Relaxed structures from a DFT study of these cases:
- HfCl4 adsorbed on a full inhibitor layer of acetic acid (bound by AcOH → C2H3O2* + ½ H2; 5.6 per nm²) on bare TiN(100)
- the reaction [C2H3O2]* + HfCl4 → Cl* + [C2H3O2]HfCl3* at a full inhibitor layer of acetic acid (bound by AcOH → C2H3O2* + ½ H2; 5.6 per nm²) on bare TiN(100)
- HfCl4 adsorbed on a full inhibitor layer of acetic acid (bound by AcOH → C2H3O2* + ½ H2; 5.6 per nm²), less one molecule per cell, on bare TiN(100)
- the reaction [C2H3O2]* + HfCl4 → Cl* + [C2H3O2]HfCl3* at a full inhibitor layer of acetic acid (bound by AcOH → C2H3O2* + ½ H2; 5.6 per nm²), less one molecule per cell, on bare TiN(100)

They can include metastable forms and reference structures, such as a clean host or a free molecule. Learned potentials proposed many of the starting structures, and made any amorphous part.

A slab (C20Cl4H30HfN80O20Ti80), relaxed in r2SCAN+rVV10 with the first 80 atoms held:
235
Lattice="13.3585 0 0 0 13.3585 0 0 0 30" pbc="T T F"
N 0 0 6
N 6.679 0 6
Ti 4.676 0.668 6
Ti 11.355 0.668 6
N 2.672 1.336 6
N 9.351 1.336 6
Ti 0.668 2.004 6
Ti 7.347 2.004 6
N 5.343 2.672 6
N 12.023 2.672 6
Ti 3.34 3.34 6
Ti 10.019 3.34 6
N 1.336 4.008 6
N 8.015 4.008 6
Ti 6.011 4.676 6
Ti 12.691 4.676 6
N 4.008 5.343 6
N 10.687 5.343 6
Ti 2.004 6.011 6
Ti 8.683 6.011 6
N 0 6.679 6
N 6.679 6.679 6
Ti 4.676 7.347 6
Ti 11.355 7.347 6
N 2.672 8.015 6
N 9.351 8.015 6
Ti 0.668 8.683 6
Ti 7.347 8.683 6
N 5.343 9.351 6
N 12.023 9.351 6
Ti 3.34 10.019 6
Ti 10.019 10.019 6
N 1.336 10.687 6
N 8.015 10.687 6
Ti 6.011 11.355 6
Ti 12.691 11.355 6
N 4.008 12.023 6
N 10.687 12.023 6
Ti 2.004 12.691 6
Ti 8.683 12.691 6
Ti 0 0 8.112
Ti 6.679 0 8.112
N 4.676 0.668 8.112
N 11.355 0.668 8.112
Ti 2.672 1.336 8.112
Ti 9.351 1.336 8.112
N 0.668 2.004 8.112
N 7.347 2.004 8.112
Ti 5.343 2.672 8.112
Ti 12.023 2.672 8.112
N 3.34 3.34 8.112
N 10.019 3.34 8.112
Ti 1.336 4.008 8.112
Ti 8.015 4.008 8.112
N 6.011 4.676 8.112
N 12.691 4.676 8.112
Ti 4.008 5.343 8.112
Ti 10.687 5.343 8.112
N 2.004 6.011 8.112
N 8.683 6.011 8.112
Ti 0 6.679 8.112
Ti 6.679 6.679 8.112
N 4.676 7.347 8.112
N 11.355 7.347 8.112
Ti 2.672 8.015 8.112
Ti 9.351 8.015 8.112
N 0.668 8.683 8.112
N 7.347 8.683 8.112
Ti 5.343 9.351 8.112
Ti 12.023 9.351 8.112
N 3.34 10.019 8.112
N 10.019 10.019 8.112
Ti 1.336 10.687 8.112
Ti 8.015 10.687 8.112
N 6.011 11.355 8.112
N 12.691 11.355 8.112
Ti 4.008 12.023 8.112
Ti 10.687 12.023 8.112
N 2.004 12.691 8.112
N 8.683 12.691 8.112
Ti 4.678 0.674 10.225
Ti 11.355 0.663 10.228
Ti 0.661 2.008 10.226
Ti 7.359 1.993 10.224
Ti 3.341 3.347 10.224
Ti 10.023 3.34 10.23
Ti 6.012 4.676 10.209
Ti 12.691 4.676 10.244
Ti 2.001 6.012 10.23
Ti 8.683 6.004 10.223
N 6.675 6.679 10.249
Ti 11.363 7.344 10.227
Ti 4.665 7.358 10.223
Ti 0.668 8.689 10.23
Ti 7.346 8.677 10.224
Ti 3.341 10.025 10.236
Ti 10.011 10.009 10.222
Ti 6.012 11.355 10.219
Ti 12.692 11.355 10.218
Ti 2.012 12.7 10.221
Ti 8.681 12.686 10.235
N 0.003 0.001 10.253
N 2.672 1.345 10.255
N 9.356 1.331 10.261
N 5.349 2.672 10.251
N 12.021 2.672 10.262
N 1.335 4.008 10.261
N 8.017 4.002 10.252
N 4.007 5.349 10.252
N 10.689 5.343 10.262
N 0.003 6.68 10.263
N 2.667 8.021 10.26
N 9.352 8.006 10.254
N 5.342 9.353 10.256
N 12.021 9.351 10.254
N 1.34 10.693 10.256
N 8.013 10.683 10.255
N 4.01 12.027 10.254
N 10.683 12.017 10.254
N 6.681 13.357 10.257
N 6.012 4.676 12.239
N 6.012 11.355 12.248
N 12.691 11.355 12.247
N 11.368 0.632 12.294
N 4.669 0.706 12.286
N 0.646 1.993 12.294
N 7.365 1.972 12.288
N 3.372 3.359 12.294
N 10.007 3.36 12.297
N 2.018 5.991 12.295
N 8.653 5.992 12.294
N 4.659 7.378 12.288
N 11.379 7.359 12.295
N 7.355 8.645 12.287
N 0.656 8.719 12.299
N 9.989 9.994 12.282
N 2.034 12.716 12.284
Ti 9.36 1.318 12.378
Ti 2.68 1.36 12.363
Ti 5.356 2.681 12.355
Ti 12.015 2.67 12.379
Ti 1.336 4.003 12.377
Ti 8.013 4.003 12.355
N 12.692 4.675 12.371
Ti 10.687 5.348 12.377
Ti 4.012 5.35 12.356
Ti 0.009 6.683 12.38
Ti 6.669 6.672 12.353
Ti 2.663 8.036 12.377
Ti 9.343 7.991 12.364
Ti 5.34 9.357 12.367
Ti 12.023 9.359 12.358
N 3.341 10.031 12.365
Ti 1.342 10.704 12.368
Ti 8.012 10.67 12.364
Ti 4.011 12.038 12.363
Ti 10.681 12.008 12.36
N 8.681 12.678 12.363
Ti 0.002 13.352 12.359
Ti 6.684 13.351 12.369
O 9.698 1.466 14.392
O 2.554 1.682 14.393
O 11.711 2.467 14.386
O 5.699 2.806 14.385
O 1.538 3.689 14.388
O 7.713 3.805 14.37
O 4.322 5.536 14.377
O 10.504 5.673 14.388
O 6.334 6.54 14.377
O 0.329 6.86 14.391
O 9.484 7.677 14.393
O 2.343 7.859 14.391
O 5.693 9.488 14.386
O 11.813 9.653 14.38
O 7.723 10.454 14.379
O 1.207 11.052 14.382
O 10.8 11.661 14.375
O 4.293 12.26 14.375
O 0.193 13.058 14.375
O 6.321 13.228 14.389
C 6.753 3.218 14.949
C 11.212 10.612 14.944
C 10.723 1.935 14.968
C 2.078 2.705 14.967
C 5.295 6.106 14.951
C 10.006 6.677 14.969
C 1.346 7.34 14.97
C 6.739 9.909 14.957
C 0.765 12.089 14.954
C 5.265 12.825 14.954
C 6.906 2.962 16.42
C 5.188 6.314 16.434
C 6.841 9.725 16.444
C 10.926 10.472 16.411
C 0.965 12.193 16.437
C 5.13 13.057 16.43
C 10.755 1.873 16.467
H 7.466 2.026 16.518
C 2.2 2.78 16.462
C 10.074 6.707 16.469
C 1.391 7.249 16.467
H 10.01 9.881 16.496
H 4.551 0.619 16.554
H 4.652 7.255 16.584
H 7.388 8.794 16.615
H 1.97 12.596 16.592
H 3.143 3.288 16.684
H 1.894 6.311 16.72
H 10.957 7.289 16.747
H 10.27 0.962 16.813
H 11.778 1.939 16.83
H 2.231 1.785 16.901
H 10.19 2.725 16.854
H 5.939 2.84 16.903
H 1.386 3.368 16.88
H 7.486 3.755 16.89
H 4.61 5.517 16.896
H 10.181 5.701 16.869
H 6.173 6.399 16.888
H 0.385 7.219 16.88
H 9.2 7.205 16.885
H 1.967 8.073 16.882
H 5.855 9.637 16.896
H 11.729 9.94 16.919
H 7.408 10.541 16.89
H 0.922 11.21 16.902
H 10.758 11.455 16.851
H 4.577 12.242 16.895
H 0.241 12.873 16.882
H 6.102 13.189 16.898
Cl 8.468 12.779 18.612
Cl 9.527 9.253 19.512
Cl 12.049 12.103 19.631
Hf 9.845 11.497 19.95
Cl 9.292 11.892 22.147

A slab (C20Cl4H30HfN80O20Ti80), relaxed in r2SCAN+rVV10 with the first 80 atoms held:
235
Lattice="13.3585 0 0 0 13.3585 0 0 0 30" pbc="T T F"
N 0 0 6
N 6.679 0 6
Ti 4.676 0.668 6
Ti 11.355 0.668 6
N 2.672 1.336 6
N 9.351 1.336 6
Ti 0.668 2.004 6
Ti 7.347 2.004 6
N 5.343 2.672 6
N 12.023 2.672 6
Ti 3.34 3.34 6
Ti 10.019 3.34 6
N 1.336 4.008 6
N 8.015 4.008 6
Ti 6.011 4.676 6
Ti 12.691 4.676 6
N 4.008 5.343 6
N 10.687 5.343 6
Ti 2.004 6.011 6
Ti 8.683 6.011 6
N 0 6.679 6
N 6.679 6.679 6
Ti 4.676 7.347 6
Ti 11.355 7.347 6
N 2.672 8.015 6
N 9.351 8.015 6
Ti 0.668 8.683 6
Ti 7.347 8.683 6
N 5.343 9.351 6
N 12.023 9.351 6
Ti 3.34 10.019 6
Ti 10.019 10.019 6
N 1.336 10.687 6
N 8.015 10.687 6
Ti 6.011 11.355 6
Ti 12.691 11.355 6
N 4.008 12.023 6
N 10.687 12.023 6
Ti 2.004 12.691 6
Ti 8.683 12.691 6
Ti 0 0 8.112
Ti 6.679 0 8.112
N 4.676 0.668 8.112
N 11.355 0.668 8.112
Ti 2.672 1.336 8.112
Ti 9.351 1.336 8.112
N 0.668 2.004 8.112
N 7.347 2.004 8.112
Ti 5.343 2.672 8.112
Ti 12.023 2.672 8.112
N 3.34 3.34 8.112
N 10.019 3.34 8.112
Ti 1.336 4.008 8.112
Ti 8.015 4.008 8.112
N 6.011 4.676 8.112
N 12.691 4.676 8.112
Ti 4.008 5.343 8.112
Ti 10.687 5.343 8.112
N 2.004 6.011 8.112
N 8.683 6.011 8.112
Ti 0 6.679 8.112
Ti 6.679 6.679 8.112
N 4.676 7.347 8.112
N 11.355 7.347 8.112
Ti 2.672 8.015 8.112
Ti 9.351 8.015 8.112
N 0.668 8.683 8.112
N 7.347 8.683 8.112
Ti 5.343 9.351 8.112
Ti 12.023 9.351 8.112
N 3.34 10.019 8.112
N 10.019 10.019 8.112
Ti 1.336 10.687 8.112
Ti 8.015 10.687 8.112
N 6.011 11.355 8.112
N 12.691 11.355 8.112
Ti 4.008 12.023 8.112
Ti 10.687 12.023 8.112
N 2.004 12.691 8.112
N 8.683 12.691 8.112
Ti 4.678 0.673 10.224
Ti 11.352 0.66 10.231
Ti 0.661 2.007 10.223
Ti 7.358 1.993 10.225
N 5.348 2.671 10.248
Ti 3.34 3.346 10.22
Ti 10.021 3.339 10.228
Ti 6.012 4.675 10.207
Ti 12.691 4.677 10.238
N 4.007 5.348 10.249
Ti 2.001 6.011 10.226
Ti 8.681 6.005 10.222
N 6.675 6.68 10.249
Ti 11.361 7.343 10.221
Ti 4.666 7.357 10.22
Ti 0.67 8.688 10.224
Ti 7.346 8.679 10.224
N 12.02 9.35 10.246
Ti 3.34 10.024 10.233
Ti 10.01 10.013 10.221
Ti 6.013 11.356 10.218
Ti 12.689 11.356 10.217
Ti 2.009 12.699 10.219
Ti 8.684 12.687 10.244
N 0.001 0.001 10.252
N 2.672 1.343 10.252
N 9.356 1.331 10.265
N 12.021 2.671 10.258
N 1.335 4.009 10.258
N 8.016 4.002 10.251
N 10.688 5.342 10.259
N 0.002 6.68 10.259
N 2.668 8.02 10.258
N 9.351 8.008 10.252
N 5.342 9.354 10.255
N 1.338 10.692 10.255
N 8.014 10.685 10.256
N 4.009 12.026 10.251
N 10.683 12.017 10.261
N 6.682 13.357 10.26
N 6.011 4.676 12.239
N 12.692 11.353 12.249
N 11.367 0.633 12.308
N 4.667 0.704 12.288
N 0.646 1.993 12.293
N 7.364 1.975 12.292
N 3.37 3.359 12.293
N 10.006 3.364 12.289
N 2.017 5.992 12.294
N 8.651 5.992 12.295
N 4.658 7.377 12.286
N 11.377 7.356 12.292
N 7.353 8.647 12.288
N 0.658 8.716 12.291
Ti 12.023 9.349 12.343
N 9.991 9.992 12.287
N 6.01 11.355 12.25
N 2.031 12.715 12.282
Ti 9.366 1.32 12.382
Ti 2.677 1.359 12.361
Ti 5.354 2.68 12.351
Ti 12.024 2.671 12.368
Ti 1.339 4.005 12.373
Ti 8.008 4.003 12.355
N 12.693 4.678 12.364
Ti 4.011 5.349 12.352
Ti 10.686 5.35 12.372
Ti 0.009 6.679 12.375
Ti 6.666 6.672 12.353
Ti 2.663 8.032 12.373
Ti 9.344 7.993 12.36
Ti 5.339 9.358 12.366
N 3.34 10.031 12.364
Ti 1.339 10.706 12.366
Ti 8.009 10.672 12.368
Ti 4.01 12.035 12.357
Ti 10.685 11.997 12.38
N 8.684 12.68 12.389
Ti -0.001 13.352 12.36
Ti 6.68 13.353 12.375
O 9.684 1.595 14.406
O 2.535 1.675 14.393
O 11.713 2.558 14.371
O 5.678 2.82 14.373
O 1.518 3.682 14.383
O 7.688 3.828 14.381
O 4.31 5.542 14.369
O 10.488 5.664 14.392
O 6.323 6.543 14.384
O 0.321 6.87 14.384
O 9.474 7.673 14.387
O 2.333 7.874 14.388
O 5.686 9.477 14.381
O 11.861 9.605 14.353
O 7.717 10.439 14.385
O 1.212 11.06 14.384
O 10.853 11.612 14.405
O 4.273 12.255 14.371
O 0.205 13.069 14.375
O 6.297 13.232 14.399
C 5.273 6.121 14.949
C 10.653 2.189 14.955
C 2.006 2.672 14.966
C 6.708 3.27 14.953
C 9.955 6.656 14.967
C 1.321 7.381 14.965
C 6.742 9.868 14.955
C 11.324 10.577 14.955
C 0.796 12.11 14.952
C 5.234 12.833 14.956
C 10.577 2.51 16.42
C 6.778 3.093 16.442
C 5.136 6.351 16.426
C 6.866 9.598 16.426
C 1.053 12.253 16.423
C 5.073 13.099 16.424
H 4.702 0.765 16.519
C 1.906 2.647 16.463
C 9.854 6.601 16.464
H 4.633 7.315 16.548
C 1.324 7.374 16.466
H 7.317 8.606 16.526
C 11.231 10.47 16.452
H 1.993 12.803 16.521
H 7.14 2.077 16.626
H 10.878 3.548 16.559
Cl 8.747 12.872 16.581
H 0.906 2.283 16.719
H 8.967 6.01 16.711
H 10.2 10.2 16.701
H 9.574 2.35 16.809
H 1.857 6.477 16.793
H 1.856 8.245 16.846
H 11.903 9.698 16.822
H 2.643 1.975 16.897
H 5.787 3.18 16.887
H 2.007 3.654 16.864
H 7.473 3.798 16.892
H 4.514 5.58 16.879
H 10.724 6.097 16.884
H 6.109 6.404 16.91
H 0.308 7.331 16.85
H 9.741 7.597 16.885
H 5.887 9.58 16.902
H 7.521 10.325 16.9
H 1.169 11.28 16.897
H 11.454 11.431 16.913
H 4.35 12.416 16.864
H 0.268 12.837 16.9
H 6.031 13.039 16.936
H 11.293 1.883 16.957
Hf 9.197 13.009 18.809
Cl 11.459 13.303 19.209
Cl 8.002 1.426 19.676
Cl 8.495 11.044 19.794

A slab (C20H30N80O20Ti80), relaxed in r2SCAN+rVV10 with the first 80 atoms held:
230
Lattice="13.3585 0 0 0 13.3585 0 0 0 25" pbc="T T F"
N 0 0 6
N 6.679 0 6
Ti 4.676 0.668 6
Ti 11.355 0.668 6
N 2.672 1.336 6
N 9.351 1.336 6
Ti 0.668 2.004 6
Ti 7.347 2.004 6
N 5.343 2.672 6
N 12.023 2.672 6
Ti 3.34 3.34 6
Ti 10.019 3.34 6
N 1.336 4.008 6
N 8.015 4.008 6
Ti 6.011 4.676 6
Ti 12.691 4.676 6
N 4.008 5.343 6
N 10.687 5.343 6
Ti 2.004 6.011 6
Ti 8.683 6.011 6
N 0 6.679 6
N 6.679 6.679 6
Ti 4.676 7.347 6
Ti 11.355 7.347 6
N 2.672 8.015 6
N 9.351 8.015 6
Ti 0.668 8.683 6
Ti 7.347 8.683 6
N 5.343 9.351 6
N 12.023 9.351 6
Ti 3.34 10.019 6
Ti 10.019 10.019 6
N 1.336 10.687 6
N 8.015 10.687 6
Ti 6.011 11.355 6
Ti 12.691 11.355 6
N 4.008 12.023 6
N 10.687 12.023 6
Ti 2.004 12.691 6
Ti 8.683 12.691 6
Ti 0 0 8.112
Ti 6.679 0 8.112
N 4.676 0.668 8.112
N 11.355 0.668 8.112
Ti 2.672 1.336 8.112
Ti 9.351 1.336 8.112
N 0.668 2.004 8.112
N 7.347 2.004 8.112
Ti 5.343 2.672 8.112
Ti 12.023 2.672 8.112
N 3.34 3.34 8.112
N 10.019 3.34 8.112
Ti 1.336 4.008 8.112
Ti 8.015 4.008 8.112
N 6.011 4.676 8.112
N 12.691 4.676 8.112
Ti 4.008 5.343 8.112
Ti 10.687 5.343 8.112
N 2.004 6.011 8.112
N 8.683 6.011 8.112
Ti 0 6.679 8.112
Ti 6.679 6.679 8.112
N 4.676 7.347 8.112
N 11.355 7.347 8.112
Ti 2.672 8.015 8.112
Ti 9.351 8.015 8.112
N 0.668 8.683 8.112
N 7.347 8.683 8.112
Ti 5.343 9.351 8.112
Ti 12.023 9.351 8.112
N 3.34 10.019 8.112
N 10.019 10.019 8.112
Ti 1.336 10.687 8.112
Ti 8.015 10.687 8.112
N 6.011 11.355 8.112
N 12.691 11.355 8.112
Ti 4.008 12.023 8.112
Ti 10.687 12.023 8.112
N 2.004 12.691 8.112
N 8.683 12.691 8.112
Ti 4.677 0.674 10.224
Ti 11.354 0.663 10.227
Ti 0.66 2.008 10.227
Ti 7.358 1.994 10.222
N 5.348 2.672 10.25
Ti 3.34 3.346 10.223
Ti 10.024 3.339 10.23
Ti 6.011 4.675 10.209
Ti 12.69 4.675 10.243
Ti 1.999 6.011 10.229
Ti 8.683 6.005 10.223
N 6.675 6.679 10.25
Ti 11.362 7.343 10.227
Ti 4.665 7.357 10.222
Ti 0.669 8.688 10.228
Ti 7.346 8.678 10.224
Ti 3.34 10.024 10.235
Ti 10.012 10.01 10.221
Ti 6.011 11.355 10.218
Ti 12.69 11.355 10.218
Ti 2.011 12.699 10.222
Ti 8.683 12.685 10.234
N 0.002 0 10.254
N 2.671 1.344 10.254
N 9.356 1.331 10.259
N 12.02 2.672 10.263
N 1.334 4.008 10.261
N 8.017 4.002 10.252
N 4.006 5.349 10.251
N 10.689 5.343 10.262
N 0.002 6.68 10.262
N 2.667 8.02 10.259
N 9.351 8.007 10.254
N 5.342 9.353 10.256
N 12.021 9.351 10.254
N 1.339 10.692 10.255
N 8.014 10.683 10.254
N 4.009 12.026 10.254
N 10.684 12.017 10.255
N 6.681 13.357 10.255
N 6.011 4.675 12.239
N 6.012 11.355 12.247
N 12.691 11.355 12.248
N 11.367 0.632 12.296
N 4.669 0.705 12.289
N 0.646 1.992 12.294
N 7.365 1.974 12.287
N 3.37 3.358 12.296
N 10.006 3.36 12.297
N 2.017 5.991 12.295
N 8.652 5.992 12.294
N 4.659 7.378 12.287
N 11.377 7.359 12.297
N 7.354 8.646 12.287
N 0.656 8.719 12.298
N 9.989 9.995 12.284
N 2.033 12.715 12.284
Ti 9.36 1.316 12.374
Ti 2.68 1.36 12.363
Ti 5.354 2.68 12.355
Ti 12.013 2.671 12.381
Ti 1.336 4.003 12.377
Ti 8.012 4.002 12.355
N 12.69 4.676 12.373
Ti 4.01 5.348 12.354
Ti 10.687 5.35 12.378
Ti 0.009 6.682 12.38
Ti 6.667 6.67 12.354
Ti 2.664 8.034 12.375
Ti 9.343 7.993 12.363
Ti 5.339 9.357 12.367
Ti 12.022 9.358 12.362
N 3.342 10.031 12.366
Ti 1.342 10.704 12.365
Ti 8.01 10.672 12.364
Ti 4.012 12.039 12.363
Ti 10.681 12.006 12.367
N 8.681 12.679 12.366
Ti 0.001 13.351 12.36
Ti 6.684 13.353 12.366
O 9.69 1.469 14.392
O 2.532 1.671 14.395
O 11.706 2.466 14.39
O 5.693 2.808 14.381
O 1.515 3.677 14.388
O 7.706 3.81 14.376
O 4.314 5.54 14.372
O 10.485 5.667 14.39
O 6.33 6.538 14.385
O 0.326 6.87 14.39
O 9.463 7.671 14.392
O 2.34 7.871 14.391
O 5.695 9.479 14.387
O 11.821 9.655 14.379
O 7.724 10.447 14.382
O 1.219 11.052 14.381
O 10.814 11.664 14.384
O 4.304 12.255 14.381
O 0.203 13.058 14.384
O 6.334 13.221 14.387
C 6.741 3.229 14.95
C 10.716 1.93 14.968
C 2 2.665 14.968
C 5.282 6.11 14.95
C 9.937 6.648 14.967
C 1.33 7.375 14.968
C 6.748 9.885 14.956
C 11.242 10.621 14.954
C 0.795 12.094 14.954
C 5.29 12.796 14.957
C 6.864 2.984 16.426
C 5.155 6.327 16.431
C 6.867 9.655 16.436
C 11.008 10.508 16.433
C 1.049 12.217 16.428
C 5.2 12.975 16.446
C 10.787 1.824 16.464
H 7.231 1.961 16.545
C 1.894 2.632 16.466
C 9.802 6.566 16.46
C 1.339 7.355 16.47
H 2.003 12.739 16.538
H 4.755 0.599 16.625
H 4.649 7.287 16.566
H 7.379 8.697 16.567
H 10 10.103 16.558
H 11.622 1.166 16.718
H 0.891 2.274 16.714
H 8.885 6.008 16.672
H 1.857 6.445 16.785
H 9.864 1.419 16.871
H 2.626 1.952 16.896
H 11 2.806 16.887
H 5.892 3.055 16.912
H 2.001 3.636 16.873
H 7.583 3.666 16.877
H 4.541 5.549 16.881
H 10.64 6.016 16.885
H 6.133 6.381 16.905
H 0.323 7.327 16.857
H 9.719 7.557 16.9
H 1.887 8.213 16.855
H 5.885 9.59 16.9
H 11.72 9.825 16.891
H 7.471 10.434 16.897
H 1.137 11.235 16.889
H 11.035 11.489 16.904
H 4.556 12.215 16.886
H 0.275 12.813 16.91
H 6.191 12.961 16.896

A slab (C20H30N80O20Ti80), relaxed in r2SCAN+rVV10 with the first 80 atoms held:
230
Lattice="13.3585 0 0 0 13.3585 0 0 0 25" pbc="T T F"
N 0 0 6
N 6.679 0 6
Ti 4.676 0.668 6
Ti 11.355 0.668 6
N 2.672 1.336 6
N 9.351 1.336 6
Ti 0.668 2.004 6
Ti 7.347 2.004 6
N 5.343 2.672 6
N 12.023 2.672 6
Ti 3.34 3.34 6
Ti 10.019 3.34 6
N 1.336 4.008 6
N 8.015 4.008 6
Ti 6.011 4.676 6
Ti 12.691 4.676 6
N 4.008 5.343 6
N 10.687 5.343 6
Ti 2.004 6.011 6
Ti 8.683 6.011 6
N 0 6.679 6
N 6.679 6.679 6
Ti 4.676 7.347 6
Ti 11.355 7.347 6
N 2.672 8.015 6
N 9.351 8.015 6
Ti 0.668 8.683 6
Ti 7.347 8.683 6
N 5.343 9.351 6
N 12.023 9.351 6
Ti 3.34 10.019 6
Ti 10.019 10.019 6
N 1.336 10.687 6
N 8.015 10.687 6
Ti 6.011 11.355 6
Ti 12.691 11.355 6
N 4.008 12.023 6
N 10.687 12.023 6
Ti 2.004 12.691 6
Ti 8.683 12.691 6
Ti 0 0 8.112
Ti 6.679 0 8.112
N 4.676 0.668 8.112
N 11.355 0.668 8.112
Ti 2.672 1.336 8.112
Ti 9.351 1.336 8.112
N 0.668 2.004 8.112
N 7.347 2.004 8.112
Ti 5.343 2.672 8.112
Ti 12.023 2.672 8.112
N 3.34 3.34 8.112
N 10.019 3.34 8.112
Ti 1.336 4.008 8.112
Ti 8.015 4.008 8.112
N 6.011 4.676 8.112
N 12.691 4.676 8.112
Ti 4.008 5.343 8.112
Ti 10.687 5.343 8.112
N 2.004 6.011 8.112
N 8.683 6.011 8.112
Ti 0 6.679 8.112
Ti 6.679 6.679 8.112
N 4.676 7.347 8.112
N 11.355 7.347 8.112
Ti 2.672 8.015 8.112
Ti 9.351 8.015 8.112
N 0.668 8.683 8.112
N 7.347 8.683 8.112
Ti 5.343 9.351 8.112
Ti 12.023 9.351 8.112
N 3.34 10.019 8.112
N 10.019 10.019 8.112
Ti 1.336 10.687 8.112
Ti 8.015 10.687 8.112
N 6.011 11.355 8.112
N 12.691 11.355 8.112
Ti 4.008 12.023 8.112
Ti 10.687 12.023 8.112
N 2.004 12.691 8.112
N 8.683 12.691 8.112
Ti 4.677 0.674 10.225
Ti 11.354 0.663 10.229
Ti 0.66 2.007 10.227
Ti 7.358 1.993 10.223
N 5.348 2.672 10.25
Ti 3.34 3.346 10.223
Ti 10.023 3.34 10.229
Ti 6.011 4.676 10.209
Ti 12.691 4.675 10.243
Ti 2 6.011 10.23
Ti 8.683 6.005 10.223
N 6.674 6.679 10.25
Ti 11.362 7.344 10.227
Ti 4.665 7.358 10.223
Ti 0.669 8.688 10.229
Ti 7.346 8.677 10.225
Ti 3.34 10.024 10.235
Ti 10.012 10.01 10.222
Ti 6.011 11.355 10.219
Ti 12.691 11.355 10.219
Ti 2.011 12.699 10.222
Ti 8.683 12.686 10.234
N 0.002 0 10.254
N 2.671 1.345 10.254
N 9.356 1.331 10.259
N 12.02 2.671 10.262
N 1.334 4.008 10.261
N 8.016 4.002 10.251
N 4.007 5.349 10.252
N 10.689 5.343 10.26
N 0.002 6.68 10.262
N 2.667 8.02 10.26
N 9.352 8.007 10.255
N 5.342 9.353 10.256
N 12.02 9.351 10.254
N 1.339 10.693 10.255
N 8.013 10.684 10.254
N 4.009 12.026 10.255
N 10.683 12.017 10.255
N 6.681 13.356 10.256
N 6.011 4.676 12.239
N 6.011 11.355 12.248
N 12.691 11.354 12.249
N 11.367 0.632 12.297
N 4.668 0.705 12.287
N 0.645 1.992 12.297
N 7.364 1.973 12.288
N 3.371 3.359 12.294
N 10.006 3.36 12.296
N 2.017 5.991 12.294
N 8.652 5.992 12.295
N 4.658 7.378 12.288
N 11.378 7.359 12.295
N 7.355 8.646 12.289
N 0.655 8.718 12.299
N 9.989 9.994 12.284
N 2.034 12.716 12.284
Ti 9.36 1.317 12.375
Ti 2.679 1.359 12.363
Ti 5.356 2.68 12.353
Ti 12.014 2.67 12.38
Ti 1.335 4.002 12.376
Ti 8.013 4.002 12.354
N 12.691 4.675 12.371
Ti 4.01 5.349 12.354
Ti 10.687 5.348 12.375
Ti 0.009 6.682 12.378
Ti 6.668 6.671 12.353
Ti 2.663 8.035 12.376
Ti 9.342 7.991 12.364
Ti 5.339 9.357 12.367
Ti 12.023 9.359 12.361
N 3.341 10.03 12.366
Ti 1.342 10.704 12.366
Ti 8.011 10.67 12.363
Ti 4.012 12.039 12.364
Ti 10.68 12.006 12.366
N 8.681 12.679 12.365
Ti 0 13.351 12.361
Ti 6.684 13.353 12.367
O 9.684 1.479 14.391
O 2.559 1.686 14.396
O 11.697 2.482 14.39
O 5.693 2.813 14.384
O 1.541 3.693 14.388
O 7.707 3.813 14.372
O 4.317 5.537 14.379
O 10.505 5.67 14.388
O 6.329 6.544 14.38
O 0.327 6.859 14.39
O 9.485 7.675 14.395
O 2.342 7.858 14.393
O 5.693 9.488 14.388
O 11.822 9.652 14.381
O 7.721 10.458 14.38
O 1.218 11.052 14.382
O 10.807 11.657 14.382
O 4.298 12.263 14.382
O 0.203 13.057 14.378
O 6.327 13.231 14.387
C 10.693 1.978 14.969
C 2.091 2.714 14.967
C 6.738 3.244 14.951
C 5.284 6.117 14.951
C 10.011 6.676 14.968
C 1.344 7.338 14.969
C 6.738 9.912 14.957
C 11.238 10.618 14.955
C 0.79 12.095 14.952
C 5.274 12.825 14.956
C 6.863 3.037 16.433
C 5.162 6.353 16.43
C 6.841 9.729 16.445
C 11.009 10.498 16.434
C 1.036 12.221 16.428
C 5.153 13.055 16.436
C 10.677 2.002 16.47
C 2.239 2.809 16.459
C 10.091 6.71 16.468
C 1.387 7.246 16.467
H 2.016 12.694 16.54
H 4.617 0.641 16.566
H 7.428 2.112 16.577
H 4.63 7.301 16.554
H 7.376 8.79 16.613
H 10.081 9.933 16.564
H 3.168 3.354 16.655
H 1.882 6.304 16.72
H 10.965 7.31 16.735
H 10.12 2.891 16.78
H 10.16 1.124 16.854
H 2.312 1.822 16.91
H 11.688 2.071 16.863
H 5.886 2.925 16.899
H 1.413 3.375 16.886
H 7.424 3.853 16.887
H 4.572 5.567 16.899
H 10.221 5.707 16.869
H 6.142 6.439 16.894
H 0.38 7.224 16.879
H 9.21 7.192 16.889
H 1.968 8.066 16.884
H 5.855 9.653 16.898
H 11.818 9.943 16.906
H 7.42 10.537 16.889
H 1.077 11.24 16.898
H 10.885 11.479 16.887
H 4.57 12.261 16.9
H 0.286 12.858 16.894
H 6.134 13.146 16.898
